Relaxed point defects in Ag2HgGeS4 (Pc)

Each is one defect in a periodic cell, named by the atoms that it adds and removes. Nearby atoms may have rearranged, and its site needn't be the most stable one. Unless it was free, the lattice is the bulk crystal's, which may come from another functional.

One S vacancy (Ag12Ge6Hg6S23, charge +2), relaxed in r2SCAN:
47
Lattice="-6.6617 6.9279 -0.0124 -6.6932 0 -8.0434 -6.6302 -6.9279 8.0185" pbc="T T T"
Hg -10.162 2.232 -6.308
S -12.646 2.383 -5.825
Ag -13.599 4.772 -5.836
S -5.877 -0.775 -3.999
Ge -13.371 1.243 -4.045
S -8.951 1.36 -4.002
Ag -9.98 -0.992 -3.942
Ag -9.957 5.958 -3.934
Ge -6.92 1.023 -3.42
Hg -13.591 -2.031 -2.199
Ag -16.841 2.245 -2.112
S -12.676 2.164 -2.123
Hg -6.897 4.89 -2.054
Hg -6.719 -2.336 -1.958
Ag -10.214 2.161 -1.957
S -5.944 2.358 -2.039
S -9.263 -2.304 -1.877
S -9.381 4.604 -1.848
S -15.851 0.738 -0.284
S -9.2 0.806 -0.077
S -12.216 -1.579 -0.031
Ge -16.744 -1.297 -0.001
Ge -10.008 -1.27 -0.041
Ge -3.374 -1.275 0.034
S -5.6 -1.216 0.032
Ag -13.237 0.753 -0.011
S -2.478 0.785 -0.017
S -5.644 5.558 0.136
Ag -6.663 1.096 0.153
Hg -9.352 -4.623 1.593
S -16.01 -2.236 1.894
S -9.285 -2.196 1.89
Hg -10.073 2.172 1.882
S -9.363 4.667 1.901
Ag -13.666 -1.573 1.957
S -12.64 2.232 2.049
Ag -6.747 -2.23 2.051
S -8.892 -5.585 3.935
S -5.821 -0.812 3.927
S -12.496 -0.808 3.988
Ge -13.306 1.284 3.967
S -8.902 1.262 3.98
Ag -9.935 -1.057 4.114
S -5.946 -4.525 5.769
Ag -10.074 -4.863 6.041
S -9.363 -2.385 6.206
Ag -6.647 -6.188 7.441

One S vacancy (Ag12Ge6Hg6S23, charge -2), relaxed in r2SCAN:
47
Lattice="-6.6617 6.9279 -0.0124 -6.6932 0 -8.0434 -6.6302 -6.9279 8.0185" pbc="T T T"
Hg -10.031 2.107 -5.916
Ag -13.386 4.763 -5.875
Ge -6.533 1.527 -4.174
Ag -9.936 -1.086 -4.016
S -5.824 -0.717 -4.028
Ge -13.322 1.258 -3.991
S -8.874 1.215 -3.899
Ag -9.936 6.076 -3.913
Hg -6.733 -2.092 -2.164
Hg -13.483 -2.2 -2.128
S -12.623 2.288 -2.135
Hg -6.601 4.579 -2.061
Ag -10.121 2.223 -1.975
S -5.931 2.163 -1.989
S -9.229 4.65 -1.862
S -9.282 -2.305 -1.832
Ag -16.685 2.14 -1.729
Ag -13.383 -6.05 -0.377
S -12.213 -1.207 -0.081
Ge -9.964 -1.268 0.043
Ge -3.288 -1.298 0.029
Ge -16.609 -1.244 -0.004
S -9.162 0.822 -0.028
S -2.54 0.814 0.008
Ag -13.418 1.031 0.012
S -5.52 -1.412 0.075
Ag -6.597 0.903 0.127
S -5.538 5.614 0.058
S -15.896 0.805 0.202
Hg -11.819 -4.368 1.244
S -9.384 -2.409 1.83
S -15.938 -2.319 1.865
Ag -13.521 -1.858 1.948
S -9.205 4.606 1.862
Hg -10.067 2.084 1.995
Ag -6.929 -2.199 2.079
S -12.574 2.294 2.094
S -5.929 2.286 2.196
S -8.879 -5.493 3.762
Ge -13.373 1.261 3.937
Ag -9.868 -1.084 3.953
S -12.492 -0.822 3.986
S -5.832 -0.828 3.951
S -8.865 1.294 4.128
S -5.825 -4.621 5.717
Ag -10.062 -4.971 5.898
S -9.299 -2.364 6.176

One S vacancy (Ag12Ge6Hg6S23, charge +1, atomic moments summing to 0.7 μB), relaxed in r2SCAN:
47
Lattice="-6.6617 6.9279 -0.0124 -6.6932 0 -8.0434 -6.6302 -6.9279 8.0185" pbc="T T T"
S -12.339 5.648 -7.878
Hg -10.233 2.161 -6.212
Ag -13.624 4.843 -5.808
Ge -13.391 1.232 -4.091
S -8.898 1.472 -4.08
S -5.839 -0.749 -4.008
Ag -9.925 -0.854 -3.891
Ag -9.958 5.91 -3.929
Ge -7.119 0.78 -2.92
Hg -6.545 -2.37 -2.165
Hg -13.585 -1.967 -2.191
S -12.712 2.103 -2.134
Ag -10.236 2.089 -2.064
Ag -16.822 2.32 -2.132
S -5.819 2.433 -2.127
Hg -6.871 4.771 -1.98
S -9.194 -2.272 -1.88
S -9.378 4.564 -1.825
S -15.871 0.778 -0.284
Ge -9.983 -1.276 -0.054
S -9.252 0.831 -0.063
S -12.197 -1.623 -0.006
Ge -16.75 -1.269 0.015
Ge -3.386 -1.278 0.028
S -5.612 -1.25 0.002
Ag -13.273 0.682 -0.017
S -2.493 0.777 -0.002
Ag -6.658 1.102 -0.043
Hg -9.345 -4.627 1.637
S -16.013 -2.248 1.871
S -9.268 -2.184 1.892
S -2.725 -2.221 1.944
Hg -10.057 2.227 1.898
Ag -6.722 -2.254 2.04
Ag -13.675 -1.583 1.987
S -12.648 2.207 2.024
S -6.04 2.366 2.144
S -8.881 -5.614 3.946
S -5.81 -0.813 3.903
S -12.528 -0.812 4.029
S -8.924 1.234 3.983
Ge -13.294 1.283 3.961
Ag -9.993 -1.071 4.098
S -5.937 -4.487 5.739
Ag -9.992 -4.832 6.063
S -9.351 -2.34 6.207
Ag -6.69 -6.157 7.382

One S vacancy (Ag12Ge6Hg6S23, charge -1, atomic moments summing to 0.7 μB), relaxed in r2SCAN:
47
Lattice="-6.6617 6.9279 -0.0124 -6.6932 0 -8.0434 -6.6302 -6.9279 8.0185" pbc="T T T"
Hg -10.042 2.145 -5.999
Ag -13.413 4.743 -5.896
Ge -6.576 1.375 -4.092
Ag -9.973 -1.073 -4.018
S -5.791 -0.769 -4.05
S -8.86 1.236 -3.951
Ge -13.321 1.253 -4.019
Ag -9.885 6.082 -3.93
Hg -13.491 -2.164 -2.15
S -12.606 2.266 -2.153
Hg -6.725 -2.134 -2.129
S -5.903 2.194 -2.068
Hg -6.636 4.637 -2.069
Ag -10.095 2.218 -1.969
S -9.276 -2.289 -1.856
S -9.239 4.65 -1.872
Ag -16.652 2.148 -1.755
Ag -13.303 -6.024 -0.386
S -12.23 -1.25 -0.07
Ge -9.977 -1.279 0.033
Ge -3.284 -1.287 0.023
Ge -16.618 -1.218 -0.006
S -9.165 0.811 -0.03
S -2.493 0.815 0.002
Ag -13.443 1.017 0.004
S -5.522 -1.378 0.065
Ag -6.611 0.923 0.092
S -5.548 5.609 0.058
S -15.951 0.847 0.231
Hg -11.879 -4.457 1.593
S -9.423 -2.451 1.812
S -15.94 -2.294 1.866
S -9.22 4.621 1.862
Ag -6.957 -2.244 2.048
Ag -13.529 -1.829 1.97
Hg -10.071 2.099 1.988
S -12.577 2.275 2.107
S -5.923 2.291 2.168
S -8.87 -5.476 3.781
Ag -9.839 -1.096 3.937
S -5.843 -0.836 3.904
S -12.468 -0.805 3.992
Ge -13.365 1.27 3.968
S -8.861 1.288 4.106
S -5.808 -4.588 5.747
Ag -10.017 -4.94 5.929
S -9.301 -2.342 6.181

One Ag vacancy (Ag11Ge6Hg6S24, charge -1), relaxed in r2SCAN:
47
Lattice="-6.6617 6.9279 -0.0124 -6.6932 0 -8.0434 -6.6302 -6.9279 8.0185" pbc="T T T"
Ag -13.525 4.724 -5.986
Hg -10.109 2.023 -5.921
S -5.906 -0.809 -4.072
Ag -9.95 -0.92 -3.999
Ge -13.377 1.293 -4.037
Ge -6.742 1.263 -4.011
Ag -9.978 5.847 -3.956
S -8.946 1.432 -3.771
S -12.479 2.251 -2.25
S -5.938 2.301 -2.187
Hg -6.727 -2.3 -2.107
Hg -13.401 -2.123 -2.105
Hg -6.876 4.751 -2.071
Ag -16.816 2.167 -1.988
S -9.317 -2.312 -1.883
S -9.372 4.526 -1.848
S -9.293 0.852 -0.26
S -15.846 0.8 -0.072
Ag -13.243 1.074 -0.106
Ag -13.315 -5.898 -0.017
Ge -16.683 -1.278 -0.018
S -12.248 -1.312 0.04
Ge -3.353 -1.255 -0.041
Ge -10.004 -1.234 -0.037
S -5.592 -1.24 -0.022
S -2.563 0.844 0.003
Ag -6.763 1.054 -0.025
S -5.594 5.63 0.01
Hg -10.024 2.147 1.745
S -16.001 -2.3 1.841
S -9.294 -2.267 1.83
Hg -10.103 -4.767 1.894
S -9.346 4.689 1.857
Ag -6.775 -2.192 2.012
S -12.656 -4.632 2.139
Ag -13.51 -2.188 2.073
S -12.616 2.289 2.109
S -5.974 2.281 2.115
S -5.865 -0.798 3.93
S -8.9 -5.649 4.006
Ag -9.944 -1.023 4.012
S -12.517 -0.821 3.967
Ge -13.325 1.26 3.962
S -8.922 1.332 3.97
S -5.965 -4.64 5.843
Ag -10.087 -4.749 6.057
S -9.266 -2.292 6.158

One Hg vacancy (Ag12Ge6Hg5S24, charge -2), relaxed in r2SCAN:
47
Lattice="-6.6617 6.9279 -0.0124 -6.6932 0 -8.0434 -6.6302 -6.9279 8.0185" pbc="T T T"
Hg -10.039 2.199 -6.156
Ag -13.471 4.741 -5.994
S -5.888 -0.804 -4.065
Ge -6.707 1.302 -4.11
Ag -10.01 -1.082 -4.022
Ge -13.369 1.26 -4.026
S -8.96 1.255 -4.005
Ag -9.932 6.069 -4.043
S -5.991 2.234 -2.173
S -12.667 2.282 -2.16
Hg -6.825 -2.133 -2.12
Hg -6.702 4.735 -2.141
Hg -13.453 -2.193 -2.033
Ag -10.166 2.228 -1.994
S -9.354 -2.298 -1.858
S -9.302 4.67 -1.921
Ag -16.769 2.103 -1.799
S -9.205 0.838 -0.079
S -2.529 0.817 -0.094
Ge -10.014 -1.266 0.048
S -5.582 -1.339 0.033
Ge -3.345 -1.263 -0.026
Ge -16.655 -1.202 -0.049
S -12.265 -1.204 0.018
Ag -6.634 1.002 0.018
S -5.589 5.614 -0.012
Ag -13.224 -5.836 0.106
Ag -13.495 1.052 0.066
S -15.991 0.852 0.191
S -9.387 -2.399 1.803
S -15.968 -2.269 1.824
S -9.283 4.644 1.813
Hg -10.118 2.086 1.944
Ag -13.428 -2.301 2.047
Ag -6.943 -2.178 2.053
S -12.463 -4.634 2.186
S -12.6 2.328 2.168
S -5.955 2.285 2.161
S -8.904 -5.485 3.745
Ag -9.892 -1.081 3.92
S -12.507 -0.784 3.92
S -5.887 -0.828 3.963
Ge -13.41 1.274 4.01
S -8.908 1.326 4.084
Ag -10.086 -4.877 5.853
S -5.923 -4.665 5.874
S -9.308 -2.33 6.148

One Hg vacancy (Ag12Ge6Hg5S24, charge -1, atomic moments summing to 0.8 μB), relaxed in r2SCAN:
47
Lattice="-6.6617 6.9279 -0.0124 -6.6932 0 -8.0434 -6.6302 -6.9279 8.0185" pbc="T T T"
Hg -10.042 2.203 -6.137
Ag -13.457 4.7 -6.017
S -5.903 -0.802 -4.092
Ge -6.727 1.306 -4.096
Ag -10.022 -1.082 -4.004
Ge -13.37 1.25 -4.015
S -8.976 1.253 -3.992
Ag -9.97 6.031 -4.003
S -5.975 2.235 -2.176
Hg -6.804 -2.126 -2.12
S -12.659 2.278 -2.145
Hg -6.683 4.719 -2.139
Hg -13.436 -2.204 -2.036
Ag -10.156 2.256 -1.974
S -9.29 4.678 -1.911
S -9.34 -2.291 -1.844
Ag -16.762 2.131 -1.813
Ge -16.646 -1.194 -0.063
S -2.539 0.842 -0.095
S -9.211 0.858 -0.066
S -5.581 -1.323 0.036
S -12.259 -1.199 0.031
Ge -3.342 -1.249 -0.021
Ag -13.495 1.046 0.011
Ag -6.646 1.005 0.005
S -5.581 5.636 -0.004
Ag -13.239 -5.855 0.097
Ge -9.999 -1.252 0.059
S -15.989 0.874 0.181
S -9.387 -2.389 1.821
S -15.959 -2.242 1.827
S -9.28 4.661 1.824
Ag -13.427 -2.315 2.019
Ag -6.936 -2.197 2.028
Hg -10.122 2.121 1.954
S -12.497 -4.641 2.171
S -12.618 2.316 2.154
S -5.954 2.268 2.166
S -8.91 -5.548 3.745
Ag -9.914 -1.079 3.931
S -12.517 -0.805 3.908
S -5.893 -0.844 3.962
Ge -13.405 1.259 4.001
S -8.909 1.311 4.086
Ag -10.052 -4.845 5.845
S -5.923 -4.687 5.878
S -9.301 -2.32 6.136

One Ge vacancy (Ag12Ge5Hg6S24, charge -4), loosely relaxed in r2SCAN:
47
Lattice="-6.6617 6.9279 -0.0124 -6.6932 0 -8.0434 -6.6302 -6.9279 8.0185" pbc="T T T"
Ag -13.441 4.944 -5.917
Hg -10.437 1.958 -5.708
S -5.856 -0.587 -4.08
Ge -13.462 1.205 -4.067
S -8.804 1.448 -4.114
Ag -10.031 5.872 -3.971
Ag -9.865 -0.79 -3.861
Hg -12.808 4.513 -2.668
S -6.025 2.089 -2.386
Ag -10.145 2.1 -2.158
S -12.705 2.12 -2.139
Hg -13.491 -2.152 -2.047
Ag -16.778 2.334 -1.951
S -9.195 -2.236 -1.855
Ag -3.636 2.055 -1.884
S -9.19 4.592 -1.818
Hg -6.457 4.305 -1.681
Ag -6.479 0.974 -0.232
S -5.557 -1.433 -0.092
Ge -9.991 -1.255 -0.053
S -9.187 0.841 -0.09
S -15.842 0.867 -0.072
Ag -13.44 -5.563 -0.003
S -12.241 -1.281 0.028
Ge -3.336 -1.271 -0.029
Ge -16.673 -1.212 0.007
S -18.914 -1.009 0.004
S -2.619 0.825 0.05
Ag -13.351 0.97 0.215
S -15.982 -2.281 1.788
S -9.299 -2.247 1.823
Hg -10 2.259 1.824
Hg -10.392 -4.826 1.917
S -9.285 4.724 1.898
Ag -6.823 -2.1 1.964
Ag -13.455 -2.318 2.123
S -6.204 2.267 2.071
S -12.745 -4.678 2.169
S -12.584 2.369 2.161
S -5.872 -0.834 3.948
S -8.901 -5.543 4
Ag -10.117 -1.089 3.987
S -12.64 -0.827 4.023
S -8.99 1.243 4.044
Ge -13.353 1.251 3.966
S -5.925 -4.6 5.802
S -9.336 -2.294 6.167

One Ge vacancy (Ag12Ge5Hg6S24, charge -3, atomic moments summing to 0.7 μB), loosely relaxed in r2SCAN:
47
Lattice="-6.6617 6.9279 -0.0124 -6.6932 0 -8.0434 -6.6302 -6.9279 8.0185" pbc="T T T"
Ag -13.483 4.899 -5.914
Hg -10.425 1.929 -5.683
S -5.746 -0.613 -4.189
Ge -13.463 1.226 -4.064
S -8.76 1.383 -4.126
Ag -9.934 5.84 -3.966
Ag -9.91 -0.821 -3.87
Hg -12.903 4.639 -2.603
S -5.99 2.055 -2.405
Ag -10.118 2.088 -2.188
S -12.689 2.184 -2.167
Hg -13.471 -2.159 -2.078
S -9.195 -2.239 -1.857
Ag -3.614 2.111 -1.865
Ag -16.77 2.319 -1.935
S -9.192 4.582 -1.824
Hg -6.457 4.279 -1.718
Ag -6.534 0.97 -0.236
S -5.568 -1.413 -0.089
S -9.192 0.844 -0.1
Ag -13.425 -5.657 0.008
S -12.248 -1.256 0.017
Ge -9.99 -1.256 -0.047
Ge -3.335 -1.266 -0.042
Ge -16.671 -1.212 0.017
S -18.915 -1.065 0.006
S -2.625 0.832 0.05
S -15.884 0.885 -0.01
Ag -13.367 1.019 0.145
S -15.985 -2.293 1.81
S -9.319 -2.259 1.832
Hg -9.994 2.252 1.832
S -9.306 4.723 1.888
Hg -10.4 -4.82 2.018
Ag -6.828 -2.152 1.958
S -12.794 -4.595 2.146
Ag -13.476 -2.216 2.061
S -6.178 2.27 2.072
S -12.582 2.345 2.166
S -5.887 -0.827 3.935
S -8.903 -5.548 4.034
Ag -10.106 -1.077 4.005
S -12.636 -0.837 4.04
Ge -13.347 1.247 3.977
S -8.992 1.255 4.047
S -5.932 -4.616 5.836
S -9.32 -2.279 6.181

One interstitial S atom (Ag12Ge6Hg6S25, charge -2), loosely relaxed in r2SCAN:
49
Lattice="-6.6617 6.9279 -0.0124 -6.6932 0 -8.0434 -6.6302 -6.9279 8.0185" pbc="T T T"
Hg -9.86 2.151 -6.109
Ag -13.35 4.585 -6.112
S -5.843 -1.105 -4.104
S -12.509 -0.824 -4.054
S -8.81 1.135 -4.057
Ge -6.514 1.174 -4.083
Ag -9.93 -1.144 -4.033
Ge -13.296 1.267 -4.044
Ag -9.915 6.021 -3.866
S -12.569 2.192 -2.161
Hg -6.698 -2.184 -2.103
Hg -13.603 -2.031 -2.078
Ag -10.028 2.237 -2.114
Ag -16.812 2.128 -1.985
Hg -6.23 4.007 -2.006
S -9.102 4.595 -1.893
S -9.31 -2.338 -1.845
S -5.984 1.355 -1.816
S -5.683 5.542 -0.219
Ge -3.272 -1.405 -0.06
Ge -16.748 -1.286 -0.149
Ge -10.092 -1.213 -0.089
S -15.899 0.739 -0.129
S -2.587 0.726 -0.09
S -9.233 0.831 -0.06
S -12.312 -1.329 0.039
Ag -13.39 0.998 -0.019
S -5.475 -1.73 0.09
Ag -6.744 0.472 0.463
S -12.34 -5.939 1.675
Hg -10.594 -4.259 1.735
S -16.094 -2.246 1.766
S -9.377 -2.158 1.826
S -9.172 4.604 1.83
Hg -10.175 2.204 1.899
S -12.684 2.449 1.988
Ag -13.714 -1.759 2.146
S -5.841 2.171 2.114
Ag -6.949 -2.071 2.163
S -8.93 -5.471 3.737
S -12.687 -3.536 3.659
Ge -13.379 1.456 3.87
S -12.524 -0.507 4.008
S -8.842 1.333 3.976
Ag -10.035 -0.94 4.091
S -5.911 -4.399 5.689
Ag -10.197 -5.102 5.833
S -9.379 -2.445 6.083
Ag -6.77 -5.936 7.439

One interstitial S atom (Ag12Ge6Hg6S25, charge -1, atomic moments summing to 0.7 μB), loosely relaxed in r2SCAN:
49
Lattice="-6.6617 6.9279 -0.0124 -6.6932 0 -8.0434 -6.6302 -6.9279 8.0185" pbc="T T T"
Hg -9.974 2.121 -6.078
Ag -13.371 4.75 -6.074
S -5.816 -0.897 -4.077
Ag -9.94 -1.15 -4.026
S -8.889 1.169 -3.986
Ge -13.326 1.288 -4.045
Ge -6.632 1.232 -3.916
Ag -9.885 5.949 -3.829
Hg -13.587 -2.035 -2.158
S -12.602 2.253 -2.177
Hg -6.721 -2.146 -2.13
Ag -3.621 1.907 -2.051
Ag -16.799 2.16 -2.058
Hg -6.248 4.247 -2.146
Ag -10.068 2.212 -1.985
S -9.293 -2.349 -1.862
S -9.106 4.571 -1.856
S -6.077 1.639 -1.702
S -15.768 0.678 -0.276
S -5.666 5.675 -0.179
Ge -16.743 -1.314 -0.138
S -12.313 -1.414 -0.002
Ge -3.291 -1.401 -0.035
Ge -10.084 -1.325 -0.035
S -9.251 0.738 -0.014
S -2.596 0.724 -0.047
Ag -13.205 0.969 -0.039
S -5.506 -1.663 0.072
Ag -6.742 0.526 0.497
S -12.557 -5.474 1.631
Hg -10.122 -4.895 1.67
S -9.418 -2.388 1.812
S -16.127 -2.238 1.802
S -9.193 4.593 1.849
Hg -10.16 2.18 1.903
S -12.692 2.433 1.982
Ag -6.998 -2.055 2.136
Ag -13.727 -1.826 2.06
S -5.897 2.279 2.142
S -12.61 -3.65 3.522
S -8.916 -5.526 3.895
S -5.815 -0.792 3.943
S -12.488 -0.591 3.911
Ge -13.34 1.402 3.852
Ag -9.96 -1.098 3.982
S -8.868 1.24 3.964
S -5.894 -4.429 5.642
S -9.37 -2.465 6.102
Ag -6.799 -5.869 7.418

One interstitial Ag atom (Ag13Ge6Hg6S24, charge +1), relaxed in r2SCAN:
49
Lattice="-6.6617 6.9279 -0.0124 -6.6932 0 -8.0434 -6.6302 -6.9279 8.0185" pbc="T T T"
Ag -6.888 0.549 -7.233
Hg -10.103 2.096 -6.008
Ag -13.549 4.805 -5.977
S -5.854 -0.78 -4.083
Ge -13.357 1.342 -4.093
Ag -9.948 -1.057 -3.923
S -8.901 1.309 -3.897
Ge -6.669 1.294 -3.922
Ag -9.966 5.864 -3.949
Ag -10.237 -4.062 -2.777
S -12.663 2.293 -2.191
Hg -6.902 4.719 -2.235
Hg -6.551 -2.124 -2.064
Hg -13.494 -1.724 -2.088
S -5.931 2.318 -2.082
Ag -10.197 2.142 -1.887
S -9.129 -2.153 -1.768
S -9.377 4.604 -1.797
Ag -18.211 0.87 -1.235
Ag -13.337 0.92 -0.15
S -15.912 0.764 -0.098
S -2.53 0.812 0.01
S -9.173 0.855 0.016
S -5.525 5.506 -0.044
Ge -16.594 -1.36 0.099
S -12.219 -1.37 0.072
Ge -3.367 -1.257 0.081
Ge -9.99 -1.216 0.058
S -5.588 -1.233 0.11
Ag -6.623 1.097 0.073
Hg -10.023 -4.728 1.877
S -9.324 -2.242 1.932
Hg -10.189 2.156 1.919
S -12.725 2.257 1.942
S -9.335 4.644 1.924
S -15.909 -2.334 1.958
Ag -6.828 -2.22 2.098
S -5.936 2.412 2.141
S -12.591 -4.594 2.249
Ag -13.421 -2.167 2.159
S -5.812 -0.722 3.885
Ge -13.373 1.331 3.868
S -8.927 -5.661 3.997
S -12.473 -0.722 4.001
S -8.894 1.221 3.984
Ag -9.933 -1.115 4.179
S -5.988 -4.337 5.565
Ag -10.065 -4.783 6.054
S -9.201 -2.369 6.269

One interstitial Hg atom (Ag12Ge6Hg7S24, charge +2), loosely relaxed in r2SCAN:
49
Lattice="-6.6617 6.9279 -0.0124 -6.6932 0 -8.0434 -6.6302 -6.9279 8.0185" pbc="T T T"
Hg -10.058 2.1 -6.138
Ag -13.473 4.66 -5.932
S -5.782 -0.773 -4.166
Ge -13.251 1.255 -4.171
S -12.393 -0.812 -4.063
S -8.901 1.249 -4.014
Ge -6.68 1.262 -4.025
Ag -9.9 5.796 -3.952
Ag -9.823 -1.111 -3.869
S -12.453 2.394 -2.405
Hg -13.646 -2.056 -2.327
Hg -6.651 -1.963 -2.166
S -5.951 2.228 -2.152
Ag -16.89 2.128 -1.997
Hg -6.754 4.67 -1.996
Ag -10.023 2.103 -1.934
S -9.154 -2.424 -1.8
S -9.278 4.548 -1.832
Ag -14.241 1.51 -1.125
S -12.133 -1.625 -0.056
S -9.14 0.714 -0.073
Ag -6.531 0.88 -0.072
Ge -9.867 -1.384 0.033
S -5.53 -1.442 0.047
Ge -3.304 -1.305 0.011
S -2.456 0.747 -0.025
Ag -13.225 -5.904 0.076
Ge -16.718 -1.321 0.05
S -5.611 5.602 0.078
S -16.076 0.828 0.164
Hg -12.713 0.465 0.96
Hg -9.665 2.225 1.844
S -15.953 -2.328 1.879
S -9.275 4.68 1.921
S -9.192 -2.243 1.968
S -5.93 2.243 1.997
Ag -6.721 -2.18 2.117
S -12.628 -4.578 2.166
Ag -13.484 -2.176 2.185
Hg -10.119 -4.619 2.271
S -12.457 2.338 2.396
Ag -9.97 -0.979 4.096
S -12.502 -0.803 4.064
S -8.802 1.278 4.06
S -8.869 -5.709 4.156
Ge -13.312 1.269 4.208
S -5.988 -4.542 6.01
Ag -10.121 -4.81 6.16
S -9.357 -2.333 6.211

One interstitial Ge atom (Ag12Ge7Hg6S24, charge +4), loosely relaxed in r2SCAN:
49
Lattice="-6.6617 6.9279 -0.0124 -6.6932 0 -8.0434 -6.6302 -6.9279 8.0185" pbc="T T T"
S -12.326 5.783 -7.926
Hg -10.196 1.929 -6.155
Ag -13.545 4.652 -5.971
S -5.941 -0.696 -4.212
Ge -13.391 1.255 -4.185
S -9.076 1.29 -3.973
Ge -6.871 1.311 -3.99
Ag -10.013 -1.073 -3.775
Ag -10.154 5.891 -3.776
S -12.767 2.455 -2.411
Hg -13.627 -1.917 -2.204
S -5.982 2.275 -2.198
Hg -6.78 -1.84 -2.135
Ag -16.643 2.189 -2.091
Ag -10.349 2.208 -1.984
S -9.236 -2.353 -1.761
S -9.322 4.556 -1.834
Hg -6.821 4.679 -1.809
Ag -12.612 0.689 -0.815
S -9.164 0.804 -0.244
Ag -13.221 -5.721 -0.072
S -2.481 0.799 -0.126
Ag -6.572 0.906 -0.113
Ge -16.753 -1.319 0.026
Ge -3.355 -1.261 -0.02
S -12.181 -1.502 0.104
S -5.577 -1.4 0.05
Ge -9.934 -1.264 0.052
S -15.863 0.816 0.061
Hg -9.504 2.364 1.597
Ge -14.548 0.502 1.834
S -16.137 -2.277 1.943
S -2.706 -2.151 1.951
S -9.051 -2.12 1.964
S -6.002 2.262 1.983
S -13.007 -4.422 2.14
Ag -6.504 -2.569 2.076
S -12.717 1.865 2.07
Ag -13.743 -1.907 2.159
Hg -10.734 -3.758 2.259
S -8.761 -5.765 3.877
S -5.846 -0.837 3.892
S -8.932 1.295 3.879
S -12.477 -0.93 4.144
Ag -9.942 -0.975 4.194
Ge -13.134 1.194 4.26
S -5.811 -4.46 5.896
Ag -10.177 -4.946 5.988
S -9.341 -2.398 6.25

One interstitial Ge atom (Ag12Ge7Hg6S24, charge +2), relaxed in r2SCAN:
49
Lattice="-6.6617 6.9279 -0.0124 -6.6932 0 -8.0434 -6.6302 -6.9279 8.0185" pbc="T T T"
S -12.248 5.602 -7.861
Hg -10.142 2.197 -6.084
Ag -13.591 4.701 -5.876
Ag -10.003 -1.102 -4.02
S -5.888 -0.84 -4.048
S -8.998 1.235 -3.983
Ge -6.809 1.162 -4.041
Ge -13.368 1.257 -4.011
Ag -10.011 5.964 -4.016
S -5.937 2.393 -2.325
S -12.666 2.29 -2.162
Hg -6.827 -2.189 -2.107
Hg -13.404 -2.08 -2.056
Ag -16.876 2.173 -2.107
Ag -10.185 2.282 -2.022
S -9.343 -2.346 -1.9
S -9.323 4.684 -1.896
Hg -6.872 5.061 -1.871
S -15.74 0.66 -0.342
S -9.214 0.847 -0.158
Ag -13.235 -5.943 -0.087
S -5.58 -1.263 -0.053
Ge -10.016 -1.234 -0.095
Ge -16.65 -1.353 0.034
Ge -3.362 -1.249 0.004
Ag -13.139 1.028 -0.014
S -12.232 -1.34 0.091
S -2.479 0.81 0.052
Ag -6.774 0.876 0.333
Hg -9.343 -4.576 1.369
S -9.202 -2.16 1.802
S -9.345 4.642 1.841
S -15.91 -2.275 1.914
Hg -10.035 2.156 1.86
Ag -6.666 -2.138 2.037
S -12.604 2.328 2.126
S -12.508 -4.722 2.2
Ag -13.394 -2.324 2.157
S -5.969 2.325 2.196
S -8.927 -5.562 3.845
Ge -11.175 -3.568 3.92
S -12.573 -0.774 3.993
S -5.852 -0.81 3.992
S -8.911 1.241 3.977
Ge -13.335 1.342 3.981
Ag -9.99 -1.04 4.189
S -5.988 -4.604 5.866
Ag -9.992 -4.964 6.081
S -9.256 -2.429 6.246

One interstitial Ge atom (Ag12Ge7Hg6S24, charge +3, atomic moments summing to 0.8 μB), loosely relaxed in r2SCAN:
49
Lattice="-6.6617 6.9279 -0.0124 -6.6932 0 -8.0434 -6.6302 -6.9279 8.0185" pbc="T T T"
Hg -10.204 1.966 -6.172
S -9.526 4.607 -6.088
Ag -13.564 4.646 -5.954
S -5.921 -0.738 -4.197
Ge -13.41 1.267 -4.16
S -9.044 1.317 -3.996
Ge -6.834 1.283 -4.024
Ag -9.989 -1.037 -3.836
Ag -10.087 5.951 -3.84
S -12.771 2.453 -2.377
S -5.955 2.273 -2.238
Hg -13.58 -1.961 -2.134
Hg -6.783 -1.832 -2.107
Ag -16.664 2.176 -2.034
Ag -10.336 2.188 -1.997
S -9.353 4.569 -1.862
Hg -6.851 4.664 -1.876
S -9.245 -2.339 -1.804
Ag -12.628 0.704 -0.762
S -9.179 0.816 -0.221
Ag -13.271 -5.835 -0.062
S -2.515 0.803 -0.134
Ag -6.595 0.957 -0.135
Ge -16.77 -1.315 0.041
Ge -9.927 -1.265 0.021
Ge -3.372 -1.258 -0.032
S -12.161 -1.489 0.133
S -5.594 -1.363 0.069
S -16.033 0.873 0.143
S -5.656 5.701 0.096
Ge -14.434 0.458 1.743
Hg -9.658 2.32 1.669
S -2.718 -2.164 1.923
S -9.045 -2.114 1.931
S -6.024 2.251 2.006
S -12.942 -4.497 2.114
Ag -6.509 -2.479 2.145
S -12.637 1.992 2.121
Hg -10.635 -3.891 2.21
Ag -13.72 -2.005 2.227
S -8.748 -5.693 3.798
S -8.951 1.301 3.92
S -5.842 -0.807 3.955
Ag -9.923 -1.002 4.165
S -12.46 -0.885 4.158
Ge -13.148 1.233 4.241
Ag -10.124 -4.919 5.915
S -5.839 -4.477 5.938
S -9.324 -2.371 6.254
